Relaxed structures: Pmc21 ScAlN2(100) [wurtzite (11-20)] on I-42d AgInTe2(110)

4 cells of ScAlN2(100) on 2 of AgInTe2(110), with [011] along [1-11]; the film is strained by +1.8% and −1.8% in the plane and +0.1% along its normal. The learned potential PET-MAD placed the film on the substrate, for up to three pairs of terminations. DFT then relaxed up to 6 Å on each side of the interface, with the rest of the substrate held and the rest of the film rigid, and the same atoms of each slab alone.

The interface (20 Ag, 48 Al, 20 In, 96 N, 48 Sc and 40 Te atoms), relaxed in r2SCAN+rVV10:
272
Lattice="7.8335 0 0 2.9415 14.8837 0 0 0 56" pbc="T T F"
Te 6.586 6.55 7.103
Te 4.14 13.991 7.103
Te 3.864 2.847 7.604
Te 9.252 10.289 7.604
In 6.213 4.16 8.302
In 3.767 11.602 8.302
Ag 3.363 0.159 8.354
Ag 8.751 7.601 8.354
Ag 5.668 7.149 9.624
Ag 3.222 14.591 9.624
Te 7.849 2.611 9.932
In 2.587 3.719 9.926
Te 2.865 6.512 9.936
Te 5.403 10.053 9.932
In 7.974 11.161 9.926
Te 8.252 13.954 9.936
In 3.917 0 12.178
Te 3.99 2.807 12.197
Ag 6.611 3.721 12.178
Te 6.661 6.496 12.158
In 1.471 7.442 12.178
Te 9.378 10.248 12.197
Ag 4.165 11.163 12.178
Te 4.215 13.938 12.158
In 0 0 14.475
Te 7.907 2.807 14.455
Ag 2.694 3.721 14.475
Te 2.744 6.496 14.494
In 5.388 7.442 14.475
Te 5.461 10.248 14.455
Ag 8.081 11.163 14.475
Te 8.132 13.938 14.494
Ag 3.917 0 16.771
Te 3.967 2.775 16.752
In 6.611 3.721 16.771
Te 6.684 6.527 16.791
Ag 1.471 7.442 16.771
Te 9.355 10.217 16.752
In 4.165 11.163 16.771
Te 4.238 13.969 16.791
Te 2.767 6.527 19.049
Te 8.155 13.969 19.049
Ag 0 0 19.068
Te 7.884 2.775 19.088
In 2.694 3.721 19.068
Ag 5.388 7.442 19.068
Te 5.438 10.217 19.088
In 8.081 11.163 19.068
Te 6.661 6.496 21.345
Te 4.215 13.938 21.345
In 3.917 0 21.365
Te 3.99 2.807 21.384
Ag 6.611 3.721 21.365
In 1.471 7.442 21.365
Te 9.378 10.248 21.384
Ag 4.165 11.163 21.365
Te 7.907 2.807 23.642
Te 5.461 10.248 23.642
In 0 0 23.662
Ag 2.694 3.721 23.662
Te 2.744 6.496 23.681
In 5.388 7.442 23.662
Ag 8.081 11.163 23.662
Te 8.132 13.938 23.681
Ag 6.563 14.879 25.716
In 6.317 3.654 25.791
Ag 9.185 7.211 25.918
In 4.086 11.125 25.863
Te 6.544 6.536 26.034
Te 9.329 9.997 26.026
Te 3.675 2.709 26.097
Te 3.998 14.016 26.138
Te 7.99 13.58 27.786
Te 2.889 6.39 28.075
Ag 5.212 7.862 28.244
Te 5.335 10.709 28.264
Te 7.177 3.414 28.457
In 4.303 4.044 28.601
In 9.242 11.224 28.553
Ag 10.518 14.617 28.581
Sc 5.461 1.683 30.526
Sc 6.676 5.911 30.52
Sc 3.72 9.331 30.529
N 2.197 11.053 30.527
Sc 2.195 2.154 30.631
N 4.023 3.247 30.575
Sc 3.776 12.555 30.598
Sc 8.258 13.524 30.626
Sc 1.98 5.48 30.659
N 5.354 7.552 30.716
Sc 6.771 9.021 30.675
N 10.249 14.22 30.762
N 1.011 3.749 30.944
N 8.34 6.936 30.887
N 4.127 0.261 30.958
N 5.254 10.451 31.103
N 6.581 1.937 32.197
Al 4.448 4.187 32.248
N 6.217 4.828 32.191
N 3.309 5.659 32.23
N 2.969 8.514 32.239
Al 9.014 10.924 32.234
N 7.714 12.293 32.193
N 4.864 13.09 32.23
Al 7.71 0.419 32.277
N 1.625 1.105 32.27
Al 7.602 3.506 32.306
Al 4.338 7.19 32.307
N 7.949 9.416 32.295
Al 9.035 7.892 32.35
Al 5.974 11.57 32.393
Al 5.909 14.667 32.353
Sc 5.381 1.611 33.882
Sc 2.14 2.203 33.933
N 4 3.287 33.906
Sc 2.164 5.356 33.928
Sc 6.794 5.887 33.892
N 5.324 7.508 33.933
Sc 3.622 9.612 33.874
N 10.002 11.253 33.886
Sc 3.669 12.799 33.922
Sc 8.297 13.322 33.916
N 10.128 14.459 33.94
N 3.908 0.051 34.005
N 8.514 3.809 33.982
N 8.618 7.007 33.998
Sc 6.798 9.068 33.962
N 5.461 10.735 34.03
Al 7.651 0.477 35.592
N 1.574 1.145 35.592
N 6.511 1.973 35.592
Al 7.551 3.514 35.592
Al 4.47 4.198 35.592
N 6.226 4.866 35.592
N 3.33 5.694 35.592
Al 4.369 7.235 35.592
Al 9.122 7.919 35.592
N 3.045 8.587 35.592
N 7.982 9.415 35.592
Al 9.022 10.956 35.592
Al 5.941 11.64 35.592
N 7.697 12.308 35.592
N 4.801 13.135 35.592
Al 5.84 14.677 35.592
N 3.866 0.091 37.254
Sc 5.353 1.649 37.255
Sc 2.141 2.196 37.254
N 3.98 3.317 37.255
N 8.518 3.812 37.254
Sc 2.171 5.37 37.255
Sc 6.793 5.917 37.254
N 8.632 7.038 37.255
N 5.337 7.533 37.254
Sc 6.824 9.091 37.255
Sc 3.611 9.638 37.254
N 5.45 10.759 37.255
N 9.989 11.254 37.254
Sc 3.642 12.811 37.255
Sc 8.264 13.358 37.254
N 10.102 14.48 37.255
Al 7.651 0.477 38.918
N 1.574 1.145 38.917
N 6.511 1.973 38.917
Al 7.551 3.514 38.917
Al 4.47 4.198 38.918
N 6.226 4.866 38.917
N 3.33 5.694 38.917
Al 4.369 7.235 38.917
Al 9.122 7.919 38.918
N 3.045 8.587 38.917
N 7.982 9.415 38.917
Al 9.022 10.956 38.917
Al 5.941 11.64 38.918
N 7.697 12.308 38.917
N 4.801 13.135 38.917
Al 5.84 14.677 38.917
N 3.866 0.091 40.58
Sc 5.353 1.649 40.581
Sc 2.141 2.196 40.58
N 3.98 3.317 40.58
N 8.518 3.812 40.58
Sc 2.171 5.37 40.581
Sc 6.793 5.917 40.58
N 8.632 7.038 40.58
N 5.337 7.533 40.58
Sc 6.824 9.091 40.581
Sc 3.611 9.638 40.58
N 5.45 10.759 40.58
N 9.989 11.254 40.58
Sc 3.642 12.811 40.581
Sc 8.264 13.358 40.58
N 10.102 14.48 40.58
Al 7.651 0.477 42.243
N 1.574 1.145 42.243
N 6.511 1.973 42.243
Al 7.551 3.514 42.243
Al 4.47 4.198 42.243
N 6.226 4.866 42.243
N 3.33 5.694 42.243
Al 4.369 7.235 42.243
Al 9.122 7.919 42.243
N 3.045 8.587 42.243
N 7.982 9.415 42.243
Al 9.022 10.956 42.243
Al 5.941 11.64 42.243
N 7.697 12.308 42.243
N 4.801 13.135 42.243
Al 5.84 14.677 42.243
N 3.866 0.091 43.905
Sc 5.353 1.649 43.906
Sc 2.141 2.196 43.905
N 3.98 3.317 43.906
N 8.518 3.812 43.905
Sc 2.171 5.37 43.906
Sc 6.793 5.917 43.905
N 8.632 7.038 43.906
N 5.337 7.533 43.905
Sc 6.824 9.091 43.906
Sc 3.611 9.638 43.905
N 5.45 10.759 43.906
N 9.989 11.254 43.905
Sc 3.642 12.811 43.906
Sc 8.264 13.358 43.905
N 10.102 14.48 43.906
Al 7.659 0.48 45.533
Al 7.536 3.509 45.534
Al 4.477 4.2 45.533
Al 4.355 7.23 45.534
Al 9.129 7.921 45.533
Al 9.007 10.951 45.534
Al 5.948 11.642 45.533
Al 5.825 14.672 45.534
N 1.577 1.161 45.582
N 6.501 1.96 45.587
N 6.229 4.882 45.582
N 3.319 5.681 45.587
N 3.048 8.603 45.582
N 7.971 9.402 45.587
N 7.7 12.324 45.582
N 4.79 13.123 45.587
N 3.862 0.071 47.193
N 4.018 3.295 47.183
N 8.514 3.792 47.193
N 8.67 7.016 47.183
N 5.333 7.513 47.193
N 5.489 10.737 47.183
N 9.985 11.234 47.193
N 10.141 14.458 47.183
Sc 5.334 1.618 47.279
Sc 2.169 2.219 47.265
Sc 2.153 5.339 47.279
Sc 6.821 5.94 47.265
Sc 6.805 9.06 47.279
Sc 3.64 9.661 47.265
Sc 3.623 12.781 47.279
Sc 8.292 13.382 47.265
Al 7.771 0.658 48.581
Al 7.321 3.448 48.586
Al 4.59 4.379 48.581
Al 4.14 7.169 48.586
Al 9.242 8.1 48.581
Al 8.792 10.89 48.586
Al 6.061 11.821 48.581
Al 5.61 14.611 48.586
N 1.63 1.151 48.88
N 6.516 1.885 48.9
N 6.282 4.872 48.88
N 3.335 5.606 48.9
N 3.101 8.592 48.88
N 7.987 9.327 48.9
N 7.753 12.313 48.88
N 4.806 13.048 48.9

The strained slab of Pmc21 ScAlN2(100) [wurtzite (11-20)] alone (48 Al, 96 N and 48 Sc atoms), relaxed in r2SCAN+rVV10:
192
Lattice="7.8335 0 0 2.9415 14.8837 0 0 0 32" pbc="T T F"
Sc 5.333 1.619 6.871
Sc 2.18 2.185 6.864
Sc 2.153 5.338 6.871
Sc 6.833 5.907 6.864
Sc 6.804 9.061 6.871
Sc 3.652 9.626 6.864
Sc 3.625 12.779 6.871
Sc 8.305 13.348 6.864
N 4.024 0.084 7.005
N 3.944 3.181 6.996
N 0.841 3.804 7.004
N 8.598 6.901 6.996
N 5.494 7.526 7.005
N 5.415 10.623 6.996
N 2.313 11.245 7.004
N 10.07 14.342 6.996
Al 7.654 0.44 8.534
N 1.592 1.132 8.49
N 6.523 1.953 8.49
Al 7.589 3.499 8.537
Al 4.472 4.161 8.535
N 6.244 4.853 8.49
N 3.342 5.674 8.491
Al 4.407 7.22 8.538
Al 9.124 7.881 8.535
N 3.062 8.574 8.49
N 7.994 9.395 8.49
Al 9.06 10.941 8.537
Al 5.944 11.603 8.536
N 7.715 12.295 8.49
N 4.813 13.116 8.491
Al 5.879 14.662 8.537
N 3.881 0.078 10.211
Sc 5.366 1.634 10.18
Sc 2.16 2.182 10.179
N 4 3.301 10.21
N 8.533 3.799 10.211
Sc 2.184 5.355 10.181
Sc 6.812 5.902 10.179
N 8.652 7.022 10.211
N 5.352 7.52 10.211
Sc 6.836 9.076 10.181
Sc 3.631 9.624 10.179
N 5.471 10.743 10.211
N 10.004 11.241 10.211
Sc 3.655 12.797 10.18
Sc 8.283 13.344 10.179
N 10.123 14.464 10.21
Al 7.656 0.475 11.85
N 1.579 1.142 11.849
N 6.516 1.97 11.849
Al 7.555 3.512 11.849
Al 4.474 4.196 11.85
N 6.231 4.863 11.849
N 3.334 5.691 11.849
Al 4.374 7.233 11.849
Al 9.127 7.916 11.85
N 3.05 8.584 11.849
N 7.987 9.412 11.849
Al 9.026 10.954 11.849
Al 5.945 11.637 11.85
N 7.702 12.305 11.849
N 4.805 13.133 11.849
Al 5.845 14.675 11.849
N 3.871 0.089 13.511
Sc 5.357 1.646 13.513
Sc 2.145 2.193 13.511
N 3.984 3.314 13.512
N 8.523 3.809 13.511
Sc 2.176 5.367 13.513
Sc 6.798 5.914 13.511
N 8.636 7.035 13.512
N 5.341 7.53 13.511
Sc 6.828 9.088 13.513
Sc 3.616 9.635 13.511
N 5.455 10.756 13.512
N 9.993 11.251 13.511
Sc 3.647 12.809 13.513
Sc 8.268 13.356 13.511
N 10.107 14.477 13.512
Al 7.656 0.475 15.175
N 1.579 1.142 15.175
N 6.516 1.97 15.175
Al 7.555 3.512 15.174
Al 4.474 4.196 15.175
N 6.231 4.863 15.175
N 3.334 5.691 15.175
Al 4.374 7.233 15.174
Al 9.127 7.916 15.175
N 3.05 8.584 15.175
N 7.987 9.412 15.175
Al 9.026 10.954 15.174
Al 5.945 11.637 15.175
N 7.702 12.305 15.175
N 4.805 13.133 15.175
Al 5.845 14.675 15.174
N 3.871 0.089 16.837
Sc 5.357 1.646 16.838
Sc 2.145 2.193 16.837
N 3.984 3.314 16.837
N 8.523 3.809 16.837
Sc 2.176 5.367 16.838
Sc 6.798 5.914 16.837
N 8.636 7.035 16.837
N 5.341 7.53 16.837
Sc 6.828 9.088 16.838
Sc 3.616 9.635 16.837
N 5.455 10.756 16.837
N 9.993 11.251 16.837
Sc 3.647 12.809 16.838
Sc 8.268 13.356 16.837
N 10.107 14.477 16.837
Al 7.656 0.475 18.501
N 1.579 1.142 18.5
N 6.516 1.97 18.5
Al 7.555 3.512 18.5
Al 4.474 4.196 18.501
N 6.231 4.863 18.5
N 3.334 5.691 18.5
Al 4.374 7.233 18.5
Al 9.127 7.916 18.501
N 3.05 8.584 18.5
N 7.987 9.412 18.5
Al 9.026 10.954 18.5
Al 5.945 11.637 18.501
N 7.702 12.305 18.5
N 4.805 13.133 18.5
Al 5.845 14.675 18.5
N 3.871 0.089 20.163
Sc 5.357 1.646 20.164
Sc 2.145 2.193 20.162
N 3.984 3.314 20.163
N 8.523 3.809 20.163
Sc 2.176 5.367 20.164
Sc 6.798 5.914 20.162
N 8.636 7.035 20.163
N 5.341 7.53 20.163
Sc 6.828 9.088 20.164
Sc 3.616 9.635 20.162
N 5.455 10.756 20.163
N 9.993 11.251 20.163
Sc 3.647 12.809 20.164
Sc 8.268 13.356 20.162
N 10.107 14.477 20.163
Al 7.663 0.477 21.79
N 1.582 1.159 21.839
N 6.505 1.958 21.845
Al 7.541 3.507 21.792
Al 4.482 4.198 21.79
N 6.234 4.88 21.839
N 3.324 5.678 21.845
Al 4.359 7.228 21.792
Al 9.134 7.919 21.79
N 3.053 8.601 21.839
N 7.976 9.399 21.845
Al 9.011 10.948 21.792
Al 5.952 11.64 21.79
N 7.705 12.322 21.839
N 4.795 13.12 21.845
Al 5.83 14.669 21.792
N 3.867 0.069 23.45
N 4.022 3.292 23.441
N 8.519 3.79 23.45
N 8.675 7.013 23.441
N 5.338 7.511 23.45
N 5.493 10.734 23.441
N 9.99 11.232 23.45
N 10.145 14.455 23.441
Sc 5.339 1.616 23.536
Sc 2.174 2.216 23.523
Sc 2.157 5.337 23.536
Sc 6.826 5.937 23.523
Sc 6.809 9.058 23.536
Sc 3.644 9.658 23.523
Sc 3.628 12.778 23.536
Sc 8.296 13.379 23.523
Al 7.776 0.656 24.838
Al 7.326 3.446 24.843
Al 4.594 4.377 24.838
Al 4.144 7.166 24.843
Al 9.246 8.098 24.838
Al 8.796 10.887 24.843
Al 6.065 11.819 24.838
Al 5.615 14.608 24.843
N 1.635 1.148 25.138
N 6.287 4.869 25.138
N 3.105 8.59 25.138
N 7.757 12.311 25.138
N 6.521 1.883 25.157
N 3.34 5.604 25.157
N 7.992 9.325 25.157
N 4.81 13.046 25.157

The interface (20 Ag, 48 Al, 20 In, 96 N, 48 Sc and 40 Te atoms), relaxed in r2SCAN+rVV10:
272
Lattice="7.8335 0 0 2.9415 14.8837 0 0 0 56" pbc="T T F"
Te 6.586 6.55 7.236
Te 4.14 13.991 7.236
Te 3.864 2.847 7.737
Te 9.252 10.289 7.737
In 6.213 4.16 8.434
In 3.767 11.602 8.434
Ag 3.363 0.159 8.487
Ag 8.751 7.601 8.487
Ag 5.668 7.149 9.757
Ag 3.222 14.591 9.757
Te 7.849 2.611 10.065
In 2.587 3.719 10.058
Te 2.865 6.512 10.068
Te 5.403 10.053 10.065
In 7.974 11.161 10.058
Te 8.252 13.954 10.068
In 3.917 0 12.31
Te 3.99 2.807 12.33
Ag 6.611 3.721 12.31
Te 6.661 6.496 12.291
In 1.471 7.442 12.31
Te 9.378 10.248 12.33
Ag 4.165 11.163 12.31
Te 4.215 13.938 12.291
In 0 0 14.607
Te 7.907 2.807 14.587
Ag 2.694 3.721 14.607
Te 2.744 6.496 14.627
In 5.388 7.442 14.607
Te 5.461 10.248 14.587
Ag 8.081 11.163 14.607
Te 8.132 13.938 14.627
Ag 3.917 0 16.904
Te 3.967 2.775 16.884
In 6.611 3.721 16.904
Te 6.684 6.527 16.923
Ag 1.471 7.442 16.904
Te 9.355 10.217 16.884
In 4.165 11.163 16.904
Te 4.238 13.969 16.923
Ag 0 0 19.201
Te 7.884 2.775 19.22
In 2.694 3.721 19.201
Te 2.767 6.527 19.181
Ag 5.388 7.442 19.201
Te 5.438 10.217 19.22
In 8.081 11.163 19.201
Te 8.155 13.969 19.181
In 3.917 0 21.498
Te 3.99 2.807 21.517
Ag 6.611 3.721 21.498
Te 6.661 6.496 21.478
In 1.471 7.442 21.498
Te 9.378 10.248 21.517
Ag 4.165 11.163 21.498
Te 4.215 13.938 21.478
In 0 0 23.794
Te 7.907 2.807 23.775
Ag 2.694 3.721 23.794
Te 2.744 6.496 23.814
In 5.388 7.442 23.794
Te 5.461 10.248 23.775
Ag 8.081 11.163 23.794
Te 8.132 13.938 23.814
Ag 6.345 14.844 25.7
Te 6.799 6.334 25.974
In 4.111 11.124 26.041
In 6.454 3.545 26.087
Te 9.338 10.197 26.15
Te 3.764 2.82 26.206
Ag 1.573 7.423 26.162
Te 3.825 13.869 26.232
Te 7.914 14.316 27.89
Te 7.883 2.215 28.144
Te 5.817 10.236 28.137
Ag 2.237 0.383 28.345
In 2.228 4.046 28.266
Ag 6.568 7.547 28.305
In 8.248 11.685 28.31
Te 2.393 6.729 28.756
N 8.842 11.543 30.34
N 2.845 0.784 30.483
N 2.314 3.697 30.451
N 6.675 7.589 30.524
N 7.222 4.639 30.589
Al 7.981 6.256 30.645
Al 4.914 10.271 30.646
Al 8.334 3.233 30.698
Al 4.872 7.319 30.729
N 3.738 8.848 30.738
N 3.646 11.662 30.689
Al 7.011 14.333 30.662
Al 2.33 10.332 30.846
Al 3.478 2.388 30.878
Al 10.033 13.062 30.863
N 8.797 14.413 30.86
Sc 1.537 0.53 32.128
Sc 6.216 1.021 32.139
Sc 5.956 4.435 32.106
Sc 2.697 4.978 32.069
Sc 7.403 8.65 32.146
Sc 7.64 11.753 32.087
N 8.019 2.196 32.211
N 4.664 2.731 32.22
N 4.486 6.148 32.178
N 9.059 6.534 32.21
N 6.015 10.34 32.22
N 6.313 13.435 32.206
Sc 2.729 8.034 32.344
N 9.267 9.669 32.389
Sc 4.505 12.382 32.374
N 3.075 13.902 32.431
Al 8.355 3.17 33.843
N 2.292 3.898 33.796
N 7.153 4.651 33.821
N 6.863 7.607 33.85
N 8.687 12.12 33.841
N 5.514 0.151 33.878
N 2.603 0.946 33.851
Al 3.623 2.508 33.868
Al 8.166 6.216 33.882
Al 5.121 6.92 33.891
N 4.008 8.405 33.9
Al 5.055 9.934 33.904
Al 9.82 10.633 33.939
N 3.742 11.263 33.926
Al 9.749 13.655 33.916
Al 6.718 14.346 33.875
Sc 1.405 0.633 35.533
Sc 6.027 1.18 35.532
N 7.865 2.301 35.533
N 4.571 2.796 35.532
Sc 6.057 4.354 35.533
Sc 2.845 4.901 35.532
N 4.684 6.022 35.533
N 1.389 6.517 35.532
Sc 2.876 8.075 35.533
Sc 7.497 8.622 35.532
N 9.336 9.743 35.533
N 6.041 10.238 35.532
Sc 7.528 11.796 35.533
Sc 4.316 12.343 35.532
N 6.155 13.464 35.533
N 2.86 13.959 35.532
N 5.46 0.129 37.195
N 2.563 0.957 37.195
Al 3.603 2.499 37.195
Al 8.356 3.182 37.196
N 2.279 3.85 37.195
N 7.216 4.678 37.195
Al 8.255 6.22 37.195
Al 5.174 6.903 37.196
N 6.931 7.571 37.195
N 4.034 8.399 37.195
Al 5.074 9.941 37.195
Al 9.827 10.624 37.196
N 3.749 11.292 37.195
N 8.686 12.12 37.195
Al 9.726 13.661 37.195
Al 6.645 14.345 37.196
Sc 1.405 0.633 38.859
Sc 6.027 1.18 38.858
N 7.865 2.301 38.858
N 4.571 2.796 38.858
Sc 6.057 4.354 38.859
Sc 2.845 4.901 38.858
N 4.684 6.022 38.858
N 1.389 6.517 38.858
Sc 2.876 8.075 38.859
Sc 7.497 8.622 38.858
N 9.336 9.743 38.858
N 6.041 10.238 38.858
Sc 7.528 11.796 38.859
Sc 4.316 12.343 38.858
N 6.155 13.464 38.858
N 2.86 13.959 38.858
N 5.46 0.129 40.521
N 2.563 0.957 40.521
Al 3.603 2.499 40.521
Al 8.356 3.182 40.522
N 2.279 3.85 40.521
N 7.216 4.678 40.521
Al 8.255 6.22 40.521
Al 5.174 6.903 40.522
N 6.931 7.571 40.521
N 4.034 8.399 40.521
Al 5.074 9.941 40.521
Al 9.827 10.624 40.522
N 3.749 11.292 40.521
N 8.686 12.12 40.521
Al 9.726 13.661 40.521
Al 6.645 14.345 40.522
Sc 1.405 0.633 42.185
Sc 6.027 1.18 42.183
N 7.865 2.301 42.184
N 4.571 2.796 42.184
Sc 6.057 4.354 42.185
Sc 2.845 4.901 42.183
N 4.684 6.022 42.184
N 1.389 6.517 42.184
Sc 2.876 8.075 42.185
Sc 7.497 8.622 42.183
N 9.336 9.743 42.184
N 6.041 10.238 42.184
Sc 7.528 11.796 42.185
Sc 4.316 12.343 42.183
N 6.155 13.464 42.184
N 2.86 13.959 42.184
N 5.46 0.129 43.846
N 2.563 0.957 43.847
Al 3.603 2.499 43.846
Al 8.356 3.182 43.847
N 2.279 3.85 43.846
N 7.216 4.678 43.847
Al 8.255 6.22 43.846
Al 5.174 6.903 43.847
N 6.931 7.571 43.846
N 4.034 8.399 43.847
Al 5.074 9.941 43.846
Al 9.827 10.624 43.847
N 3.749 11.292 43.846
N 8.686 12.12 43.847
Al 9.726 13.661 43.846
Al 6.645 14.345 43.847
Sc 1.411 0.626 45.509
Sc 6.037 1.17 45.51
N 7.877 2.292 45.484
N 4.577 2.792 45.483
Sc 6.063 4.347 45.509
Sc 2.856 4.891 45.51
N 4.696 6.012 45.484
N 1.396 6.513 45.483
Sc 2.882 8.068 45.509
Sc 7.508 8.612 45.51
N 9.348 9.733 45.484
N 6.048 10.234 45.483
Sc 7.534 11.789 45.509
Sc 4.326 12.333 45.51
N 6.166 13.454 45.484
N 2.867 13.955 45.483
N 5.472 0.123 47.212
N 2.568 0.939 47.21
Al 3.646 2.485 47.169
Al 8.351 3.139 47.174
N 2.291 3.844 47.212
N 7.22 4.66 47.21
Al 8.298 6.206 47.169
Al 5.17 6.86 47.174
N 6.943 7.565 47.212
N 4.039 8.381 47.21
Al 5.116 9.927 47.169
Al 9.822 10.581 47.174
N 3.761 11.286 47.212
N 8.691 12.102 47.21
Al 9.769 13.648 47.169
Al 6.64 14.302 47.174
N 7.829 2.178 48.72
N 4.706 2.795 48.712
N 4.648 5.899 48.72
N 1.525 6.516 48.712
N 9.3 9.62 48.72
N 6.177 10.237 48.712
N 6.119 13.341 48.72
N 2.995 13.958 48.712
Sc 1.388 0.596 48.846
Sc 6.04 4.317 48.846
Sc 2.859 8.038 48.846
Sc 7.511 11.758 48.846
Sc 6.072 1.167 48.852
Sc 2.89 4.888 48.852
Sc 7.542 8.609 48.852
Sc 4.361 12.33 48.852

The strained slab of Pmc21 ScAlN2(100) [wurtzite (11-20)] alone (48 Al, 96 N and 48 Sc atoms), relaxed in r2SCAN+rVV10:
192
Lattice="7.8335 0 0 2.9415 14.8837 0 0 0 32" pbc="T T F"
N 2.422 0.825 6.843
N 7.075 4.546 6.843
N 3.893 8.267 6.843
N 8.545 11.987 6.843
N 5.369 0.088 6.863
N 2.188 3.809 6.863
N 6.84 7.53 6.863
N 3.659 11.251 6.863
Al 3.237 2.387 7.134
Al 8.326 3.31 7.142
Al 7.889 6.108 7.134
Al 5.144 7.031 7.142
Al 4.707 9.829 7.134
Al 9.796 10.752 7.142
Al 9.359 13.55 7.134
Al 6.615 14.472 7.142
Sc 1.241 0.548 8.463
Sc 5.915 1.155 8.474
N 4.421 2.726 8.549
Sc 5.893 4.269 8.463
Sc 2.733 4.876 8.474
N 9.074 6.447 8.549
Sc 2.712 7.99 8.463
Sc 7.385 8.597 8.474
N 5.892 10.168 8.549
Sc 7.364 11.711 8.463
Sc 4.204 12.318 8.474
N 10.544 13.889 8.549
N 7.76 2.233 8.559
N 4.579 5.954 8.559
N 9.231 9.674 8.559
N 6.05 13.395 8.559
N 5.317 0.104 10.167
N 2.402 0.9 10.162
Al 3.439 2.448 10.203
Al 8.219 3.142 10.205
N 2.136 3.825 10.167
N 7.054 4.621 10.162
Al 8.091 6.169 10.203
Al 5.037 6.863 10.205
N 6.788 7.546 10.167
N 3.873 8.341 10.162
Al 4.91 9.89 10.203
Al 9.689 10.584 10.205
N 3.606 11.267 10.167
N 8.525 12.062 10.162
Al 9.562 13.611 10.203
Al 6.508 14.305 10.205
Sc 1.262 0.585 11.838
Sc 5.883 1.132 11.837
N 7.722 2.253 11.837
N 4.427 2.748 11.837
Sc 5.914 4.306 11.838
Sc 2.702 4.853 11.837
N 4.541 5.974 11.837
N 9.079 6.469 11.837
Sc 2.733 8.027 11.838
Sc 7.354 8.574 11.837
N 9.193 9.695 11.837
N 5.898 10.19 11.837
Sc 7.385 11.748 11.838
Sc 4.173 12.295 11.837
N 6.011 13.416 11.837
N 10.55 13.911 11.837
N 5.317 0.081 13.5
N 2.42 0.909 13.5
Al 3.46 2.451 13.5
Al 8.213 3.134 13.501
N 2.135 3.802 13.5
N 7.072 4.63 13.5
Al 8.112 6.172 13.5
Al 5.031 6.855 13.501
N 6.788 7.523 13.5
N 3.891 8.351 13.5
Al 4.931 9.893 13.5
Al 9.683 10.576 13.501
N 3.606 11.244 13.5
N 8.543 12.072 13.5
Al 9.583 13.614 13.5
Al 6.502 14.297 13.501
Sc 1.262 0.585 15.164
Sc 5.883 1.132 15.162
N 7.722 2.253 15.163
N 4.427 2.748 15.163
Sc 5.914 4.306 15.164
Sc 2.702 4.853 15.162
N 4.541 5.974 15.163
N 9.079 6.469 15.163
Sc 2.733 8.027 15.164
Sc 7.354 8.574 15.162
N 9.193 9.695 15.163
N 5.898 10.19 15.163
Sc 7.385 11.748 15.164
Sc 4.173 12.295 15.162
N 6.011 13.416 15.163
N 10.55 13.911 15.163
N 5.317 0.081 16.826
N 2.42 0.909 16.826
Al 3.46 2.451 16.825
Al 8.213 3.134 16.826
N 2.135 3.802 16.826
N 7.072 4.63 16.826
Al 8.112 6.172 16.825
Al 5.031 6.855 16.826
N 6.788 7.523 16.826
N 3.891 8.351 16.826
Al 4.931 9.893 16.825
Al 9.683 10.576 16.826
N 3.606 11.244 16.826
N 8.543 12.072 16.826
Al 9.583 13.614 16.825
Al 6.502 14.297 16.826
Sc 1.262 0.585 18.489
Sc 5.883 1.132 18.488
N 7.722 2.253 18.488
N 4.427 2.748 18.488
Sc 5.914 4.306 18.489
Sc 2.702 4.853 18.488
N 4.541 5.974 18.488
N 9.079 6.469 18.488
Sc 2.733 8.027 18.489
Sc 7.354 8.574 18.488
N 9.193 9.695 18.488
N 5.898 10.19 18.488
Sc 7.385 11.748 18.489
Sc 4.173 12.295 18.488
N 6.011 13.416 18.488
N 10.55 13.911 18.488
N 5.317 0.081 20.151
N 2.42 0.909 20.151
Al 3.46 2.451 20.151
Al 8.213 3.134 20.152
N 2.135 3.802 20.151
N 7.072 4.63 20.151
Al 8.112 6.172 20.151
Al 5.031 6.855 20.152
N 6.788 7.523 20.151
N 3.891 8.351 20.151
Al 4.931 9.893 20.151
Al 9.683 10.576 20.152
N 3.606 11.244 20.151
N 8.543 12.072 20.151
Al 9.583 13.614 20.151
Al 6.502 14.297 20.152
Sc 1.268 0.578 21.814
Sc 5.894 1.122 21.814
N 7.734 2.244 21.789
N 4.434 2.744 21.787
Sc 5.92 4.299 21.814
Sc 2.712 4.843 21.814
N 4.552 5.965 21.789
N 9.086 6.465 21.787
Sc 2.739 8.02 21.814
Sc 7.364 8.564 21.814
N 9.204 9.686 21.789
N 5.905 10.186 21.787
Sc 7.391 11.741 21.814
Sc 4.183 12.285 21.814
N 6.023 13.407 21.789
N 10.557 13.907 21.787
N 5.329 0.076 23.517
N 2.425 0.892 23.515
Al 3.502 2.438 23.474
Al 8.208 3.091 23.479
N 2.147 3.796 23.517
N 7.077 4.613 23.515
Al 8.155 6.159 23.474
Al 5.026 6.812 23.479
N 6.8 7.517 23.517
N 3.895 8.334 23.515
Al 4.973 9.879 23.474
Al 9.679 10.533 23.479
N 3.618 11.238 23.517
N 8.548 12.054 23.515
Al 9.625 13.6 23.474
Al 6.497 14.254 23.479
N 7.686 2.13 25.025
N 4.563 2.747 25.016
N 4.504 5.851 25.025
N 1.381 6.468 25.016
N 9.157 9.572 25.025
N 6.034 10.189 25.016
N 5.975 13.293 25.025
N 2.852 13.91 25.016
Sc 1.245 0.548 25.151
Sc 5.928 1.12 25.157
Sc 5.897 4.269 25.151
Sc 2.747 4.841 25.157
Sc 2.715 7.99 25.151
Sc 7.399 8.562 25.157
Sc 7.367 11.711 25.151
Sc 4.218 12.282 25.157
